Relaxed structures from a DFT study of these cases:
- an O vacancy with added N near the interface of amorphous SiO2 on amorphous InGaZnO4 (model 2)
- an O vacancy near the interface of amorphous SiO2 on amorphous InGaZnO4 (model 2)

They can include metastable forms and reference structures, such as a clean host or a free molecule. Learned potentials proposed many of the starting structures, and made any amorphous part.

A periodic cell (Ga20In20NO149Si35Zn20, charge +2, net moment 1 μB), relaxed in r2SCAN:
245
Lattice="11 0 0 0 11 0 0 0 26.7144" pbc="T T T"
In 8.359 5.625 0.026
In 10.861 9.205 -0.001
O 1.358 6.729 0.098
O 3.442 9.04 0.129
Zn 8.877 1.019 0.248
O 6.897 1.327 0.165
N 9.837 7.339 0.43
Zn 10.622 3.238 0.55
O 7.185 3.867 0.595
Zn 5.624 0.098 0.77
O 6.826 6.885 0.773
O 6.523 9.411 0.93
O 9.515 10.396 1.145
Ga 2.419 10.469 1.117
Zn 2.702 7.58 1.278
Zn 0.152 5.965 1.531
O 9.395 2.298 1.749
Zn 2.273 2.545 1.672
O 4.014 6.267 1.731
O 4.082 0.045 1.79
O 1.305 9.1 1.772
O 0.861 4.037 1.892
O 1.486 0.84 2.1
O 9.224 5.402 2.084
Zn 10.463 0.768 2.532
In 8.046 9.551 2.453
In 5.801 6.701 2.59
In 7.945 3.497 2.676
O 1.382 6.724 2.922
O 3.353 3.337 2.993
In 2.933 5.335 3.293
O 7.519 7.763 3.44
O 6.58 2.159 3.497
Ga 4.505 10.253 3.456
Ga 1.456 8.488 3.632
O 8.86 0.033 3.65
O 6.9 5.195 3.654
O 3.419 8.771 3.664
O 6.341 10.29 3.72
Ga 8.705 6.119 3.784
In 0.196 3.672 3.858
Zn 4.736 2.456 3.973
Zn 1.883 0.778 4.194
O 0.188 1.687 4.287
O 9.271 4.139 4.416
O 4.518 6.341 4.423
O 3.82 0.651 4.456
Ga 7.274 0.819 4.575
O 0.826 10.006 4.584
O 9.963 6.991 4.723
O 1.618 4.697 5.108
Zn 10.055 0.145 5.216
Zn 6.905 8.693 5.204
Ga 5.819 5.213 5.314
Ga 3.695 7.797 5.434
O 1.766 7.803 5.524
O 4.606 3.731 5.552
O 8.648 1.427 5.775
O 5.017 9.098 5.893
O 8.306 9.659 6.136
O 6.17 1.016 6.244
Ga 2.829 3.676 6.164
In 0.214 6.397 6.23
O 6.65 6.811 6.168
O 2.461 1.85 6.347
O 7.084 4.292 6.405
Ga 1.086 9.509 6.448
In 4.249 0.172 6.507
In 9.092 3.351 6.458
O 0.028 0.036 6.919
O 3.94 6.769 7.015
Zn 6.165 2.771 7.246
O 9.552 5.336 7.247
O 2.694 9.917 7.246
Zn 7.881 0.453 7.382
Ga 0.938 1.54 7.42
O 10.945 3.08 7.443
Ga 7.747 5.872 7.357
Zn 5.522 7.821 7.488
O 10.885 8.387 7.488
Ga 9.058 8.891 7.607
O 2.866 4.177 7.919
O 7.985 2.351 8.174
O 1.08 6.132 8.222
Ga 2.983 6.032 8.375
O 8.214 7.463 8.399
O 4.428 0.689 8.591
Zn 0.068 4.518 8.781
O 8.386 10.181 8.814
Zn 3.379 2.541 8.858
O 5.404 3.121 8.986
O 5.426 8.836 9.028
O 1.713 1.486 9.098
O 7.191 5.288 9.081
In 3.531 9.772 9.179
Ga 0.672 7.877 9.268
O 2.584 7.806 9.555
O 4.186 5.822 9.809
Ga 8.731 6.195 9.843
Ga 8.59 2.734 9.867
Ga 5.659 4.708 9.944
O 9.975 1.547 10.122
O 0.509 9.63 10.065
Zn 9.822 10.606 10.088
O 9.482 4.406 10.206
O 10.345 7.099 10.262
In 7.023 8.942 10.327
In 5.278 1.338 10.47
Ga 0.698 2.022 10.516
O 3.747 2.738 10.815
O 1.048 3.857 10.787
O 7.331 2.154 11.112
Ga 3.717 7.124 11.148
O 3.51 10.66 11.067
O 7.897 7.136 11.204
O 6.098 10.625 11.327
Ga 2.736 3.979 11.646
O 8.723 9.755 11.55
O 5.912 4.767 11.763
In 1.587 10.155 11.767
Zn 10.569 4.671 11.95
O 5.334 7.901 11.852
O 0.921 1.143 12.093
O 2.996 5.729 12.245
In 9.666 7.981 12.283
O 2.738 8.314 12.284
In 7.598 0.383 12.513
Zn 6.93 3.41 12.684
O 10.832 6.332 12.816
In 6.705 6.431 12.801
In 4.418 9.672 12.774
Zn 1.5 7.099 13.218
O 0.339 9.066 13.323
O 2.606 3.435 13.396
O 6.178 1.866 13.489
O 8.106 4.75 13.511
O 10.36 3.486 13.606
O 9.025 0.756 13.841
O 2.458 10.524 13.805
In 0.965 2.116 13.902
O 8.198 7.581 13.852
O 5.675 10.5 14.174
In 3.475 5.085 14.283
O 5.285 6.244 14.413
Si 1.164 9.877 14.509
Si 9.185 4.114 14.576
Si 5.63 1.014 14.77
O 0.191 0.097 15.001
Si 9.545 0.012 15.148
O 2.193 6.535 15.092
O 4.157 1.523 15.214
O 8.979 9.525 15.318
O 8.31 3.045 15.423
Si 8.195 8.126 15.38
O 4.051 8.26 15.638
O 1.669 2.526 15.726
O 9.862 5.048 15.73
Si 5.316 7.249 15.726
O 6.628 8.149 15.812
O 1.468 8.944 15.78
O 6.611 1.183 16.058
Si 3.192 2.416 16.137
O 3.924 3.977 16.147
Si 2.548 7.79 16.09
O 9.205 0.812 16.498
Si 8.003 1.886 16.505
O 8.917 7.273 16.525
O 5.096 6.226 16.962
Si 9.428 5.852 17.077
Si 4.671 4.744 17.437
O 3.196 1.918 17.656
O 2.57 7.53 17.667
O 5.944 3.909 17.882
O 8.257 5.096 17.899
O 8.007 2.454 18.011
O 10.612 6.141 18.137
O 0.789 0.705 18.356
Si 7.431 3.862 18.53
O 3.628 4.8 18.641
Si 2.034 1.717 18.757
O 1.381 3.123 19.216
O 9.912 9.69 19.183
Si 2.593 7.875 19.253
Si 10.867 10.991 19.501
O 3.006 9.403 19.562
Si 10.868 6.488 19.708
O 1.146 7.463 19.821
O 2.901 1.046 19.952
O 3.664 6.975 20.044
O 7.412 3.893 20.14
O 9.89 1.072 20.238
Si 3.777 5.378 20.159
O 9.678 7.357 20.404
O 0.094 5.072 20.485
Si 9.274 8.922 20.51
Si 1.229 3.915 20.619
O 0.941 10.507 20.631
Si 2.543 10.597 20.563
O 5.215 5.11 20.767
O 7.666 8.975 20.813
O 2.616 4.664 21.016
Si 6.509 4.409 21.385
O 7.692 0.478 21.709
Si 9.317 0.532 21.663
O 0.95 2.776 21.739
O 9.753 9.925 21.751
Si 7.161 9.953 22.034
O 3.134 10.564 22.045
O 5.566 9.785 22.121
O 5.979 3.163 22.279
O 7.304 5.497 22.254
O 9.94 1.448 22.838
Si 4.426 10.529 22.984
Si 0.379 2.146 23.096
O 5.06 0.949 23.439
O 9.55 4.951 23.431
O 8.824 7.407 23.42
Si 8.222 5.896 23.517
Si 5.402 2.511 23.614
O 7.709 9.706 23.552
O 1.275 1.077 23.96
O 3.978 3.148 24.145
O 0.382 3.331 24.187
Si 8.77 8.753 24.317
O 3.942 9.782 24.334
O 0.884 5.861 24.383
Si 10.712 4.747 24.498
O 6.495 2.799 24.799
O 10.176 9.37 24.777
O 7.474 5.681 24.909
O 3.054 7.28 24.882
Si 3.926 8.559 25.373
Si 2.047 6.154 25.461
O 5.463 8.085 25.514
Si 1.107 1.139 25.573
Si 3.456 3.309 25.656
O 8.045 8.419 25.763
O 2.827 4.769 25.859
O 10.172 4.668 26.049
O 10.664 1.602 26.159
O 2.295 2.214 26.188
O 1.44 10.689 26.228
Si 6.337 2.815 26.411
Si 6.668 8.196 26.545
O 4.708 2.965 26.675

A periodic cell (Ga20In20NO149Si35Zn20, charge +3), relaxed in r2SCAN:
245
Lattice="11 0 0 0 11 0 0 0 26.7144" pbc="T T T"
O 4.749 3.15 0.031
O 3.553 8.999 0.216
Zn 8.831 0.999 0.264
O 6.88 1.412 0.307
O 9.608 10.261 0.293
Zn 10.539 3.309 0.48
O 7.245 3.947 0.57
N 9.264 8.867 0.616
O 6.679 6.947 0.76
O 6.646 9.565 1.058
Ga 2.578 10.494 1.215
Zn 2.8 7.605 1.394
Zn 0.182 6.014 1.512
Zn 5.921 0.34 1.56
Zn 2.222 2.637 1.6
O 9.372 2.279 1.696
O 3.966 6.127 1.714
O 1.339 9.154 1.734
O 0.776 4.079 1.824
O 9.252 5.845 1.86
O 4.161 10.946 2.035
O 1.571 0.891 2.087
Zn 10.654 0.858 2.478
In 5.729 6.631 2.592
In 8.178 9.288 2.568
In 7.877 3.4 2.659
O 1.388 6.744 2.862
O 3.168 3.325 3.062
O 6.408 2.075 3.326
O 9.351 10.73 3.275
In 2.903 5.346 3.358
O 3.394 8.61 3.526
O 6.871 5.101 3.569
O 7.38 7.654 3.567
Ga 1.445 8.5 3.613
O 6.456 10.402 3.63
Ga 8.707 6.107 3.691
Ga 4.542 10.075 3.737
In 0.249 3.699 3.836
Zn 4.584 2.428 3.957
Zn 1.912 0.811 4.209
O 9.26 4.176 4.187
O 0.213 1.736 4.281
O 4.512 6.296 4.433
O 3.833 0.625 4.528
Ga 7.005 0.879 4.648
O 9.959 6.997 4.635
O 0.946 10.032 4.571
Zn 10.015 0.079 5.084
O 1.592 4.737 5.129
Ga 5.805 5.128 5.275
Zn 6.853 8.572 5.341
Ga 3.671 7.764 5.432
O 8.567 1.402 5.458
O 4.542 3.714 5.509
O 1.746 7.783 5.486
O 4.941 9.179 5.542
O 8.275 9.649 6.092
Ga 2.788 3.686 6.199
In 0.183 6.417 6.191
O 6.548 6.718 6.217
O 6.107 1.025 6.313
In 9.096 3.252 6.322
O 7.098 4.2 6.311
O 2.429 1.854 6.363
Ga 1.076 9.518 6.428
In 4.127 0.292 6.593
O 10.962 0.027 6.836
O 3.866 6.803 7.023
O 9.55 5.25 7.065
O 2.69 9.874 7.239
Zn 7.879 0.404 7.333
O 10.935 3.062 7.331
Ga 7.781 5.783 7.284
Ga 0.878 1.501 7.412
Zn 6.222 2.772 7.352
O 10.874 8.384 7.443
Ga 9.048 8.873 7.575
Zn 5.515 7.462 7.748
O 2.841 4.2 7.939
O 8.093 2.278 8.066
O 1.005 6.116 8.2
O 8.25 7.381 8.278
Ga 2.905 6.046 8.396
O 4.373 0.654 8.637
Zn 0 4.482 8.7
O 8.366 10.129 8.788
Zn 3.3 2.559 8.912
O 5.385 3.091 9.017
O 7.147 5.282 9.003
O 5.447 8.829 8.965
O 1.64 1.461 9.08
In 3.523 9.721 9.185
Ga 0.62 7.863 9.254
O 2.532 7.762 9.543
O 4.258 5.913 9.728
Ga 8.579 2.694 9.803
Ga 8.684 6.193 9.803
Ga 5.635 4.679 9.921
O 0.48 9.611 10.042
O 9.942 1.507 10.126
O 9.453 4.393 10.108
Zn 9.787 10.57 10.079
O 10.282 7.105 10.236
In 6.969 8.96 10.363
In 5.235 1.364 10.48
Ga 0.662 1.979 10.531
O 1.001 3.814 10.798
O 3.668 2.682 10.86
O 7.325 2.154 11.075
O 3.466 10.589 11.071
Ga 3.697 7.088 11.16
O 7.836 7.121 11.16
O 6.059 10.645 11.323
O 8.684 9.736 11.547
Ga 2.67 3.907 11.692
O 5.891 4.758 11.734
O 5.304 7.905 11.85
In 1.544 10.114 11.764
Zn 10.544 4.666 11.909
O 0.891 1.104 12.109
O 2.997 5.669 12.214
In 9.629 7.941 12.262
O 2.696 8.256 12.286
In 7.584 0.394 12.485
Zn 6.897 3.394 12.653
O 10.765 6.296 12.828
In 6.667 6.415 12.785
In 4.361 9.653 12.796
Zn 1.436 7.056 13.196
O 0.295 9.041 13.316
O 6.15 1.85 13.475
O 2.516 3.433 13.455
O 8.054 4.737 13.499
O 10.301 3.45 13.572
O 8.989 0.739 13.843
O 8.145 7.571 13.835
O 2.429 10.473 13.812
In 0.895 2.091 13.92
O 5.625 10.485 14.182
In 3.435 5.072 14.283
O 5.246 6.22 14.41
Si 9.143 4.091 14.545
Si 1.123 9.842 14.506
Si 5.598 1.002 14.76
O 0.151 0.061 15.002
O 2.15 6.51 15.089
Si 9.506 10.986 15.144
O 4.13 1.523 15.222
O 8.93 9.504 15.326
O 8.276 3.033 15.417
Si 8.155 8.102 15.366
O 4.012 8.237 15.639
O 9.834 5.019 15.699
Si 5.276 7.223 15.723
O 1.609 2.434 15.763
O 6.594 8.111 15.825
O 1.42 8.916 15.788
O 6.58 1.168 16.051
Si 3.139 2.381 16.148
Si 2.506 7.764 16.078
O 3.843 3.958 16.177
O 9.175 0.793 16.496
Si 7.973 1.869 16.491
O 8.897 7.251 16.508
Si 9.401 5.821 17.036
O 5.04 6.204 16.964
Si 4.628 4.72 17.439
O 3.164 1.884 17.679
O 2.531 7.499 17.662
O 5.917 3.889 17.853
O 8.238 5.082 17.889
O 7.983 2.434 18.006
O 10.606 6.087 18.092
O 0.752 0.69 18.463
Si 7.401 3.847 18.501
O 3.637 4.773 18.692
Si 2.03 1.701 18.8
Si 2.542 7.863 19.235
O 1.375 3.099 19.278
O 9.887 9.703 19.346
O 2.956 9.393 19.547
Si 10.848 6.449 19.648
Si 10.89 10.973 19.625
O 1.073 7.488 19.796
O 2.884 1.024 20.003
O 7.365 3.889 20.118
O 3.591 6.972 20.065
Si 3.772 5.383 20.192
O 9.598 7.283 20.315
O 9.905 0.994 20.441
O 0.1 5.076 20.484
Si 9.238 8.823 20.549
Si 2.561 10.563 20.597
Si 1.232 3.923 20.658
O 5.213 5.181 20.83
O 0.952 10.47 20.752
O 7.682 8.999 20.965
O 2.623 4.652 21.063
Si 6.529 4.459 21.38
O 0.903 2.824 21.812
Si 9.384 0.518 21.877
O 7.781 0.425 21.97
O 9.826 9.74 22.005
O 3.216 10.493 22.048
O 7.407 5.543 22.183
O 6.027 3.249 22.341
Si 7.204 9.91 22.258
O 5.639 9.771 22.423
O 10.054 1.381 23.041
O 9.167 7.392 23.037
Si 4.414 10.588 23.095
Si 0.461 2.208 23.216
O 4.984 1.064 23.428
O 9.617 4.944 23.439
Si 8.376 5.997 23.382
Si 9.446 8.884 23.55
Si 5.402 2.602 23.659
O 7.956 9.541 23.678
O 1.423 1.177 24.036
O 4.023 3.314 24.214
O 0.428 3.406 24.296
O 0.972 5.952 24.346
O 3.891 9.888 24.445
Si 10.782 4.854 24.523
O 10.635 9.116 24.544
O 7.628 6.055 24.79
O 6.51 2.805 24.852
O 3.256 7.327 24.938
Si 2.115 6.295 25.445
O 5.705 8.404 25.497
Si 4.091 8.65 25.451
Si 1.244 1.202 25.658
Si 3.5 3.465 25.728
O 2.791 4.894 25.95
O 10.196 4.888 26.068
O 10.787 1.63 26.226
O 2.379 2.333 26.249
O 1.676 10.757 26.249
O 8.406 8.361 26.256
Si 6.346 2.857 26.465
In 0.347 9.031 26.478
In 8.256 5.733 26.686
O 1.293 6.994 26.701
Si 6.767 8.377 26.696

A periodic cell (Ga20In20NO149Si35Zn20, charge +3), relaxed in r2SCAN:
245
Lattice="11 0 0 0 11 0 0 0 26.7144" pbc="T T T"
O 6.897 1.393 0.144
O 3.441 9.012 0.113
Zn 8.867 1.362 0.188
O 9.521 10.448 0.318
Zn 10.675 3.501 0.61
O 7.192 3.87 0.588
Zn 5.736 0.107 0.84
O 6.796 6.91 0.777
N 9.616 9.345 0.855
O 6.748 9.484 0.916
Ga 2.479 10.557 1.192
Zn 2.804 7.534 1.278
O 9.432 2.402 1.738
Zn 2.248 2.65 1.682
O 4.047 6.15 1.681
O 4.181 0.009 1.829
O 1.371 9.178 1.772
O 9.173 5.695 1.907
O 0.843 4.165 2.05
O 1.561 0.927 2.152
Zn 0.004 6.117 2.256
Zn 10.643 0.997 2.611
In 5.777 6.641 2.593
In 8.112 9.37 2.614
In 7.839 3.382 2.677
O 1.62 6.86 2.85
O 3.381 3.342 2.981
In 2.972 5.309 3.321
O 9.246 10.881 3.298
O 6.484 2.05 3.456
Ga 4.593 10.257 3.52
O 6.84 5.093 3.606
O 7.472 7.635 3.558
Ga 1.612 8.606 3.627
O 3.55 8.757 3.643
Ga 8.617 6.007 3.755
O 6.456 10.278 3.795
Zn 4.676 2.448 4.026
In 0.186 3.736 4.02
O 9.159 4.072 4.268
O 10.269 6.609 4.289
Zn 1.93 0.875 4.397
O 0.21 1.76 4.369
O 4.533 6.335 4.415
O 3.898 0.63 4.525
O 0.961 10.067 4.599
Ga 7.1 0.845 4.706
O 1.659 4.755 5.14
Zn 9.982 10.966 5.148
Ga 5.776 5.171 5.342
Zn 6.888 8.624 5.32
O 4.541 3.736 5.547
O 1.801 7.816 5.478
Ga 3.721 7.776 5.462
O 8.618 1.348 5.628
O 5.035 9.077 5.927
O 8.497 9.496 5.936
Ga 2.803 3.678 6.234
In 0.253 6.412 6.187
O 6.603 6.749 6.183
O 2.405 1.843 6.3
O 6.164 1.007 6.356
In 9.071 3.301 6.4
O 7.059 4.225 6.372
Ga 1.102 9.53 6.46
In 4.262 0.132 6.597
O 10.985 0.021 6.878
O 9.521 5.363 6.915
O 3.928 6.698 7.001
Ga 7.763 5.829 7.323
O 2.704 9.873 7.27
Zn 7.973 0.519 7.427
Ga 0.874 1.527 7.404
Zn 6.205 2.776 7.382
O 10.954 3.119 7.353
O 10.909 8.347 7.414
Zn 5.495 7.714 7.57
Ga 9.081 8.861 7.558
O 2.809 4.16 7.982
O 8.098 2.372 8.131
O 1.052 6.109 8.204
O 8.251 7.414 8.323
Ga 2.966 6.033 8.409
O 4.396 0.662 8.633
O 8.416 10.162 8.708
Zn 0.225 4.423 8.833
Zn 3.341 2.513 8.916
O 7.226 5.248 9.042
O 5.425 8.827 9.026
O 1.653 1.461 9.062
O 5.397 3.1 9.056
In 3.516 9.749 9.227
Ga 0.665 7.856 9.253
O 2.572 7.758 9.535
O 4.255 5.863 9.774
Ga 8.741 6.191 9.823
Ga 8.623 2.739 9.86
Ga 5.687 4.695 9.94
O 0.523 9.623 10.009
O 9.972 1.51 10.102
O 9.524 4.41 10.142
Zn 9.807 10.565 10.057
O 10.32 7.127 10.239
In 6.943 8.906 10.412
In 5.267 1.374 10.507
Ga 0.697 1.959 10.531
O 1.035 3.815 10.761
O 3.651 2.627 10.874
O 7.366 2.163 11.106
O 3.475 10.607 11.102
Ga 3.726 7.086 11.165
O 7.87 7.095 11.182
O 6.078 10.644 11.319
O 8.693 9.725 11.503
Ga 2.713 3.915 11.676
O 5.918 4.747 11.757
In 1.549 10.111 11.768
Zn 10.567 4.658 11.944
O 5.331 7.905 11.861
O 0.893 1.101 12.114
O 3.01 5.674 12.218
In 9.648 7.946 12.273
O 2.712 8.256 12.278
In 7.596 0.381 12.489
Zn 6.937 3.394 12.694
O 10.789 6.302 12.829
In 6.699 6.401 12.811
In 4.356 9.646 12.824
Zn 1.465 7.045 13.197
O 0.302 9.059 13.299
O 2.517 3.438 13.431
O 6.151 1.847 13.464
O 8.09 4.751 13.521
O 10.329 3.467 13.596
O 9.015 0.722 13.826
O 8.164 7.588 13.833
O 2.441 10.469 13.813
In 0.914 2.09 13.925
O 5.644 10.485 14.173
In 3.448 5.063 14.284
O 5.256 6.224 14.398
Si 1.13 9.843 14.503
Si 9.172 4.106 14.579
Si 5.604 1.002 14.755
O 0.171 0.069 14.998
O 2.161 6.502 15.077
Si 9.525 10.985 15.143
O 4.136 1.517 15.214
O 8.961 9.5 15.326
O 8.288 3.027 15.404
Si 8.162 8.111 15.37
O 4.013 8.241 15.602
Si 5.284 7.236 15.707
O 1.63 2.459 15.753
O 9.851 5.018 15.751
O 6.592 8.14 15.793
O 1.414 8.899 15.769
O 6.593 1.164 16.035
Si 3.159 2.392 16.145
O 3.874 3.964 16.147
Si 2.514 7.761 16.064
O 9.19 0.797 16.483
Si 7.984 1.865 16.482
O 8.869 7.239 16.508
O 5.066 6.214 16.943
Si 9.394 5.835 17.083
Si 4.638 4.734 17.422
O 2.551 7.506 17.641
O 3.181 1.923 17.677
O 5.909 3.886 17.852
O 8.225 5.073 17.903
O 7.981 2.425 17.989
O 10.557 6.155 18.161
O 0.76 0.742 18.418
Si 7.394 3.828 18.498
O 3.609 4.812 18.639
Si 2.027 1.74 18.788
Si 2.572 7.896 19.212
O 1.386 3.148 19.258
O 9.882 9.74 19.273
O 2.98 9.432 19.487
Si 10.861 0.026 19.574
Si 10.852 6.518 19.717
O 1.128 7.499 19.796
O 2.897 1.066 19.983
O 3.646 7.015 20.023
O 7.359 3.822 20.11
Si 3.772 5.421 20.139
O 9.906 1.102 20.356
O 0.104 5.113 20.511
O 9.687 7.387 20.459
Si 2.557 10.592 20.54
Si 1.244 3.964 20.644
Si 9.295 8.951 20.605
O 5.225 5.175 20.726
O 0.958 10.513 20.672
O 2.633 4.71 21.032
O 7.702 8.997 20.986
Si 6.473 4.391 21.33
Si 9.371 0.554 21.788
O 0.971 2.85 21.799
O 7.751 0.492 21.932
O 9.804 9.945 21.854
O 3.207 10.48 21.997
O 7.331 5.43 22.197
Si 7.252 9.955 22.237
O 5.883 3.193 22.252
O 5.665 9.788 22.365
O 10.003 1.487 22.953
Si 4.421 10.557 23.021
Si 0.429 2.224 23.16
O 4.935 1.03 23.447
O 9.582 4.92 23.417
O 8.799 7.33 23.377
Si 8.219 5.817 23.464
Si 5.32 2.576 23.601
O 7.858 9.674 23.751
O 1.328 1.161 24.038
O 3.936 3.271 24.177
O 0.447 3.411 24.265
O 0.939 5.947 24.303
Si 8.908 8.602 24.35
O 3.892 9.854 24.383
Si 10.759 4.837 24.483
O 10.4 9.052 24.7
O 6.442 2.831 24.776
O 7.439 5.598 24.846
O 3.233 7.284 24.826
Si 2.106 6.258 25.374
Si 4.027 8.605 25.369
O 5.612 8.285 25.503
Si 1.144 1.254 25.645
Si 3.443 3.428 25.693
O 2.777 4.874 25.924
O 8.264 8.164 25.853
O 10.195 4.873 26.036
O 10.727 1.772 26.259
O 2.312 2.33 26.267
O 1.525 10.797 26.273
Si 6.298 2.865 26.382
In 0.501 8.885 26.38
O 1.366 6.991 26.644
Si 6.797 8.238 26.567
O 4.702 3.083 26.696
In 8.276 5.608 26.679

A periodic cell (Ga20In20NO149Si35Zn20, charge +4, net moment 1 μB), relaxed in r2SCAN:
245
Lattice="11 0 0 0 11 0 0 0 26.7144" pbc="T T T"
O 1.287 6.981 0.041
In 0.062 9.143 0.07
Zn 8.934 1.071 0.222
O 6.936 1.323 0.169
O 3.562 9.08 0.19
Zn 10.639 3.373 0.52
O 7.193 3.824 0.574
O 6.713 6.814 0.732
Zn 5.794 0.015 0.861
O 6.794 9.396 0.926
O 9.695 10.505 1.094
Ga 2.551 10.552 1.141
Zn 2.746 7.625 1.281
Zn 2.31 2.631 1.639
Zn 0.091 6.148 1.55
N 9.848 7.913 1.566
O 9.462 2.366 1.747
O 3.97 6.244 1.727
O 4.217 0.062 1.835
O 1.437 9.187 1.813
O 0.893 4.159 1.88
O 9.159 5.489 1.959
O 1.607 0.903 2.15
Zn 10.572 0.799 2.437
In 8.354 9.314 2.423
In 7.917 3.455 2.638
In 5.76 6.652 2.587
O 1.385 6.787 2.924
O 3.305 3.321 3.097
In 2.872 5.335 3.269
O 6.591 2.087 3.47
O 7.438 7.673 3.487
Ga 4.566 10.226 3.48
O 6.854 5.115 3.618
Ga 1.49 8.531 3.636
O 8.94 10.956 3.611
Ga 8.658 6.11 3.727
O 3.449 8.764 3.703
O 6.399 10.198 3.735
In 0.175 3.67 3.786
Zn 4.76 2.43 3.96
Zn 1.94 0.88 4.228
O 0.173 1.69 4.256
O 9.246 4.131 4.336
O 4.49 6.285 4.433
O 3.873 0.623 4.483
Ga 7.281 0.713 4.501
O 0.802 10.025 4.603
O 9.928 6.948 4.698
Zn 10.104 0.115 5.146
O 1.572 4.705 5.101
Zn 6.897 8.648 5.182
Ga 5.821 5.174 5.296
Ga 3.694 7.758 5.428
O 1.755 7.815 5.529
O 4.636 3.665 5.605
O 8.675 1.326 5.709
O 5.018 9.053 5.926
Ga 2.812 3.66 6.105
O 8.303 9.602 6.133
O 6.218 0.965 6.215
O 2.396 1.841 6.25
In 0.211 6.366 6.183
O 6.631 6.76 6.201
In 9.081 3.307 6.376
O 7.113 4.251 6.367
In 4.303 0.092 6.495
Ga 1.084 9.48 6.455
O 10.982 0.017 6.878
O 3.903 6.741 7.015
Zn 6.127 2.748 7.17
O 9.567 5.277 7.203
Ga 7.769 5.824 7.344
O 2.668 9.951 7.253
Zn 7.85 0.38 7.353
Ga 0.921 1.52 7.368
O 10.887 3.021 7.421
Zn 5.502 7.758 7.499
O 10.892 8.375 7.512
Ga 9.06 8.852 7.604
O 2.818 4.133 7.875
O 7.947 2.3 8.106
O 1.048 6.116 8.228
Ga 2.944 5.981 8.351
O 8.308 7.383 8.415
O 4.432 0.69 8.556
Zn 0.016 4.491 8.706
Zn 3.369 2.506 8.794
O 8.352 10.125 8.81
O 5.375 3.119 8.934
O 1.707 1.456 9.044
O 5.407 8.808 9.018
O 7.156 5.268 9.066
In 3.523 9.761 9.164
Ga 0.676 7.852 9.272
O 2.572 7.809 9.543
Ga 8.533 2.691 9.805
O 4.133 5.783 9.796
Ga 5.624 4.695 9.928
Ga 8.691 6.148 9.875
O 9.943 1.536 10.066
O 0.437 9.588 10.082
Zn 9.771 10.606 10.083
O 9.431 4.37 10.174
In 6.986 8.939 10.329
Ga 0.672 2 10.448
O 10.373 7.046 10.358
In 5.242 1.311 10.464
O 3.762 2.793 10.738
O 1.015 3.831 10.73
O 3.493 10.691 11.034
O 7.277 2.135 11.067
Ga 3.711 7.118 11.118
O 7.892 7.145 11.207
O 6.056 10.605 11.326
Ga 2.696 4.002 11.583
O 8.665 9.786 11.555
O 5.896 4.763 11.737
In 1.574 10.156 11.728
O 5.326 7.885 11.834
Zn 10.483 4.511 11.904
O 0.879 1.131 12.034
O 2.943 5.74 12.22
O 2.741 8.336 12.233
In 9.591 8.066 12.314
In 7.517 0.385 12.545
O 10.859 6.325 12.509
Zn 6.912 3.401 12.657
In 6.687 6.408 12.795
In 4.401 9.67 12.758
Zn 1.521 7.111 13.157
O 2.608 3.395 13.315
O 0.33 8.979 13.305
O 8.128 4.723 13.446
O 6.106 1.892 13.468
O 10.39 3.521 13.614
O 9.004 0.791 13.794
O 2.404 10.52 13.757
In 0.969 2.075 13.855
O 8.232 7.491 13.861
O 5.657 10.525 14.143
In 3.439 5.04 14.264
O 5.254 6.192 14.378
Si 1.129 9.853 14.481
Si 9.175 4.121 14.572
Si 5.583 1.036 14.765
O 0.148 0.075 14.935
O 2.128 6.524 15.004
Si 9.502 0.017 15.098
O 4.108 1.512 15.229
O 8.922 9.526 15.202
O 8.316 3.039 15.399
Si 8.169 8.116 15.367
O 4.01 8.216 15.558
O 1.637 2.555 15.666
O 9.809 5.112 15.7
Si 5.283 7.216 15.682
O 6.587 8.132 15.724
O 1.442 8.933 15.751
O 6.588 1.203 16.026
Si 2.509 7.76 16.036
Si 3.14 2.415 16.147
O 3.866 3.977 16.14
O 9.17 0.785 16.46
Si 7.989 1.882 16.486
O 8.882 7.32 16.552
O 5.077 6.212 16.928
Si 9.376 5.878 17.086
Si 4.647 4.735 17.425
O 2.54 7.476 17.601
O 3.1 1.924 17.659
O 5.917 3.867 17.813
O 8.191 5.097 17.855
O 8.008 2.449 17.984
O 10.54 6.146 18.166
O 0.708 0.761 18.436
Si 7.393 3.846 18.492
O 3.634 4.804 18.647
Si 1.984 1.743 18.814
Si 2.565 7.892 19.179
O 1.378 3.162 19.282
O 9.844 9.75 19.303
O 2.96 9.435 19.429
Si 10.831 0.028 19.603
Si 10.845 6.523 19.726
O 1.122 7.501 19.762
O 2.88 1.051 19.975
O 3.65 7.024 19.983
O 7.351 3.857 20.095
Si 3.785 5.434 20.147
O 9.899 1.104 20.405
O 0.103 5.126 20.521
O 9.688 7.394 20.47
Si 2.551 10.567 20.525
Si 9.289 8.953 20.648
Si 1.244 3.982 20.67
O 5.237 5.21 20.742
O 0.951 10.491 20.661
O 2.638 4.733 21.032
O 7.706 8.993 21.047
Si 6.501 4.442 21.343
Si 9.383 0.554 21.847
O 0.976 2.876 21.825
O 9.825 9.941 21.892
O 7.765 0.483 22.001
O 3.209 10.419 21.969
O 7.403 5.496 22.147
O 5.931 3.257 22.287
Si 7.248 9.95 22.3
O 5.662 9.796 22.405
O 10.032 1.49 22.994
Si 4.399 10.568 23.021
Si 0.453 2.241 23.193
O 4.87 1.075 23.359
O 9.612 4.914 23.423
O 8.9 7.342 23.426
Si 8.267 5.839 23.451
Si 5.323 2.593 23.6
O 7.845 9.645 23.804
O 1.386 1.177 24.027
O 3.962 3.319 24.191
O 0.468 3.426 24.302
O 0.933 5.976 24.365
Si 8.904 8.599 24.432
O 3.881 9.898 24.405
Si 10.773 4.853 24.509
O 6.443 2.744 24.788
O 7.442 5.574 24.796
O 3.174 7.341 24.944
O 10.332 9.156 24.9
Si 4.018 8.655 25.404
Si 2.063 6.294 25.474
O 5.602 8.292 25.48
Si 1.184 1.218 25.634
Si 3.46 3.451 25.707
O 8.243 8.066 25.878
O 2.777 4.891 25.964
O 10.198 4.891 26.073
O 10.734 1.696 26.197
O 2.332 2.325 26.264
O 1.535 10.771 26.286
Si 6.318 2.78 26.395
Si 6.771 8.171 26.556
O 4.717 3.058 26.709
In 8.229 5.563 26.656
